Relaxed crystal structures

Ce7Ga (Fm-3m), relaxed in r2SCAN:
{"group": "Fm-3m", "cell": {"a": 9.269}, "sites": [["Ce", "4a", 0, 0, 0], ["Ce", "24d", 0, 0.25, 0.25], ["Ga", "4b", 0.5, 0.5, 0.5]]}
